Relaxed crystal structures

Sr3Ni2H9 (P-3m1), relaxed in r2SCAN:
{"group": "P-3m1", "cell": {"a": 5.216, "c": 6.427}, "sites": [["Sr", "1a", 0, 0, 0], ["Sr", "2d", "1/3", "2/3", 0.3408], ["Ni", "2d", "1/3", "2/3", 0.8329], ["H", "3e", 0.5, 0, 0], ["H", "6i", 0.1817, 0.8183, 0.6935]]}

SrPtH3 (Pm-3m), relaxed in r2SCAN:
{"group": "Pm-3m", "cell": {"a": 3.828}, "sites": [["Sr", "1a", 0, 0, 0], ["Pt", "1b", 0.5, 0.5, 0.5], ["H", "3c", 0, 0.5, 0.5]]}

SrHf2H6 (P4/nmm), relaxed in r2SCAN:
{"group": "P4/nmm", "origin": 2, "cell": {"a": 3.46, "c": 15.551}, "sites": [["Sr", "2c", 0.25, 0.25, 0.3903], ["Hf", "2c", 0.25, 0.25, 0.0696], ["Hf", "2c", 0.25, 0.25, 0.7899], ["H", "2a", 0.75, 0.25, 0], ["H", "4f", 0.75, 0.25, 0.14], ["H", "4f", 0.75, 0.25, 0.2833], ["H", "2c", 0.25, 0.25, 0.5584]]}

SrTh2H6 (P4/nmm), relaxed in r2SCAN:
{"group": "P4/nmm", "origin": 2, "cell": {"a": 3.737, "c": 18.144}, "sites": [["Sr", "2c", 0.25, 0.25, 0.4074], ["Th", "2c", 0.25, 0.25, 0.0806], ["Th", "2c", 0.25, 0.25, 0.759], ["H", "2a", 0.75, 0.25, 0], ["H", "4f", 0.75, 0.25, 0.1608], ["H", "4f", 0.75, 0.25, 0.3215], ["H", "2c", 0.25, 0.25, 0.55]]}

SrH2 (P4/nmm), relaxed in r2SCAN:
{"group": "P4/nmm", "origin": 2, "cell": {"a": 3.814, "c": 6.262}, "sites": [["Sr", "2c", 0.25, 0.25, 0.2335], ["H", "2a", 0.75, 0.25, 0], ["H", "2c", 0.25, 0.25, 0.6403]]}

SrTa2H7 (Fd-3m), relaxed in r2SCAN:
{"group": "Fd-3m", "origin": 2, "cell": {"a": 9.033}, "sites": [["Sr", "8a", 0.125, 0.125, 0.125], ["Ta", "16d", 0.5, 0.5, 0.5], ["H", "8b", 0.375, 0.375, 0.375], ["H", "48f", 0.3853, 0.125, 0.125]]}

SrTa2H6 (Fd-3m), relaxed in r2SCAN:
{"group": "Fd-3m", "origin": 2, "cell": {"a": 8.955}, "sites": [["Sr", "8a", 0.125, 0.125, 0.125], ["Ta", "16d", 0.5, 0.5, 0.5], ["H", "48f", 0.3862, 0.125, 0.125]]}

SrTa2H6 (Cc), relaxed in r2SCAN:
{"group": "Cc", "cell": {"a": 8.913, "b": 8.911, "c": 6.332, "beta": 134.72}, "sites": [["Sr", "4a", 0, 0.1244, 0], ["Ta", "4a", 0.0068, 0.4928, 0.2789], ["Ta", "4a", 0.2732, 0.2417, 0.7809], ["H", "4a", 0.0169, 0.142, 0.5847], ["H", "4a", 0.0709, 0.392, 0.0869], ["H", "4a", 0.2426, 0.3802, 0.9752], ["H", "4a", 0.2566, 0.1197, 0.5238], ["H", "4a", 0.2739, 0.3992, 0.5823], ["H", "4a", 0.3109, 0.1533, 0.0887]]}

Sr2Ta4H13 (F-43m), relaxed in r2SCAN:
{"group": "F-43m", "cell": {"a": 8.988}, "sites": [["Sr", "4a", 0, 0, 0], ["Sr", "4c", 0.25, 0.25, 0.25], ["Ta", "16e", 0.6213, 0.6213, 0.6213], ["H", "4d", 0.75, 0.75, 0.75], ["H", "24f", 0.2596, 0, 0], ["H", "24g", 0.9888, 0.25, 0.25]]}

SrTa2H7 (I41md), relaxed in r2SCAN:
{"group": "I4_1md", "cell": {"a": 6.399, "c": 8.849}, "sites": [["Sr", "4a", 0, 0, 0], ["Ta", "8b", 0, 0.2427, 0.6102], ["H", "4a", 0, 0, 0.2643], ["H", "8b", 0, 0.32, 0.8484], ["H", "16c", 0.1983, 0.2653, 0.4519]]}

Sr2Th4H13 (P4mm), relaxed in r2SCAN:
{"group": "P4mm", "cell": {"a": 3.663, "c": 18.699}, "sites": [["Sr", "1a", 0, 0, 0.4065], ["Sr", "1b", 0.5, 0.5, 0.5878], ["Th", "1a", 0, 0, 0.0772], ["Th", "1b", 0.5, 0.5, 0.9118], ["Th", "1a", 0, 0, 0.7523], ["Th", "1b", 0.5, 0.5, 0.2417], ["H", "2c", 0.5, 0, 0.9925], ["H", "2c", 0.5, 0, 0.1614], ["H", "2c", 0.5, 0, 0.832], ["H", "2c", 0.5, 0, 0.3219], ["H", "2c", 0.5, 0, 0.6725], ["H", "1a", 0, 0, 0.5459], ["H", "1b", 0.5, 0.5, 0.4493], ["H", "1b", 0.5, 0.5, 0.0766]]}

SrTh2H6 (P-3m1), relaxed in r2SCAN:
{"group": "P-3m1", "cell": {"a": 3.902, "c": 19.69}, "sites": [["Sr", "2d", "1/3", "2/3", 0.5884], ["Th", "2d", "1/3", "2/3", 0.0808], ["Th", "2c", 0, 0, 0.2435], ["H", "2d", "1/3", "2/3", 0.9587], ["H", "2c", 0, 0, 0.1199], ["H", "2d", "1/3", "2/3", 0.2029], ["H", "2d", "1/3", "2/3", 0.7192], ["H", "2c", 0, 0, 0.359], ["H", "2d", "1/3", "2/3", 0.4593]]}

SrTh2H6 (P-3m1), relaxed in r2SCAN:
{"group": "P-3m1", "cell": {"a": 3.886, "c": 9.883}, "sites": [["Sr", "1a", 0, 0, 0], ["Th", "2d", "1/3", "2/3", 0.3349], ["H", "2d", "1/3", "2/3", 0.1039], ["H", "2c", 0, 0, 0.2603], ["H", "2d", "1/3", "2/3", 0.5831]]}

SrTh2H6 (Immm), relaxed in r2SCAN:
{"group": "Immm", "cell": {"a": 3.876, "b": 11.782, "c": 5.616}, "sites": [["Sr", "2a", 0, 0, 0], ["Th", "4g", 0, 0.3322, 0], ["H", "4j", 0.5, 0, 0.2777], ["H", "8l", 0, 0.1729, 0.2593]]}

Sr2Th4H13 (Pmmm), relaxed in r2SCAN:
{"group": "Pmmm", "cell": {"a": 3.852, "b": 11.67, "c": 5.661}, "sites": [["Sr", "1a", 0, 0, 0], ["Sr", "1h", 0.5, 0.5, 0.5], ["Th", "2m", 0, 0.3318, 0], ["Th", "2p", 0.5, 0.1646, 0.5], ["H", "2s", 0.5, 0, 0.2647], ["H", "2r", 0, 0.5, 0.2226], ["H", "4u", 0, 0.1747, 0.2583], ["H", "4v", 0.5, 0.3252, 0.2428], ["H", "1c", 0, 0, 0.5]]}

Sr2Th4H13 (P3m1), relaxed in r2SCAN:
{"group": "P3m1", "cell": {"a": 3.887, "c": 19.695}, "sites": [["Sr", "1a", 0, 0, 0], ["Sr", "1a", 0, 0, 0.5013], ["Th", "1b", "1/3", "2/3", 0.1679], ["Th", "1c", "2/3", "1/3", 0.3336], ["Th", "1b", "1/3", "2/3", 0.6697], ["Th", "1c", "2/3", "1/3", 0.8351], ["H", "1b", "1/3", "2/3", 0.0526], ["H", "1b", "1/3", "2/3", 0.2917], ["H", "1b", "1/3", "2/3", 0.5538], ["H", "1b", "1/3", "2/3", 0.7939], ["H", "1c", "2/3", "1/3", 0.4498], ["H", "1c", "2/3", "1/3", 0.2155], ["H", "1c", "2/3", "1/3", 0.9518], ["H", "1c", "2/3", "1/3", 0.7108], ["H", "1a", 0, 0, 0.1379], ["H", "1a", 0, 0, 0.3716], ["H", "1a", 0, 0, 0.6323], ["H", "1a", 0, 0, 0.8722], ["H", "1c", "2/3", "1/3", 0.1101]]}

Sr2Th4H13 (Pmm2), relaxed in r2SCAN:
{"group": "Pmm2", "cell": {"a": 3.873, "b": 5.592, "c": 11.773}, "sites": [["Sr", "1a", 0, 0, 0], ["Sr", "1d", 0.5, 0.5, 0.5], ["Th", "1a", 0, 0, 0.3327], ["Th", "1a", 0, 0, 0.6683], ["Th", "1d", 0.5, 0.5, 0.1685], ["Th", "1d", 0.5, 0.5, 0.8334], ["H", "2h", 0.5, 0.2781, 0.0015], ["H", "2g", 0, 0.2214, 0.5005], ["H", "2g", 0, 0.2545, 0.1684], ["H", "2g", 0, 0.259, 0.8275], ["H", "2h", 0.5, 0.2313, 0.3261], ["H", "2h", 0.5, 0.2422, 0.673], ["H", "1b", 0, 0.5, 0.3225]]}

Sr2Th4H13 (Pmm2), relaxed in r2SCAN:
{"group": "Pmm2", "cell": {"a": 3.868, "b": 5.585, "c": 11.921}, "sites": [["Sr", "1a", 0, 0, 0], ["Sr", "1d", 0.5, 0.5, 0.1678], ["Th", "1a", 0, 0, 0.3407], ["Th", "1a", 0, 0, 0.667], ["Th", "1d", 0.5, 0.5, 0.5017], ["Th", "1d", 0.5, 0.5, 0.838], ["H", "1b", 0, 0.5, 0.9585], ["H", "2g", 0, 0.226, 0.1803], ["H", "2g", 0, 0.251, 0.8185], ["H", "2g", 0, 0.2533, 0.5047], ["H", "2h", 0.5, 0.2421, 0.3428], ["H", "2h", 0.5, 0.2514, 0.6671], ["H", "2h", 0.5, 0.2592, 0.9909]]}
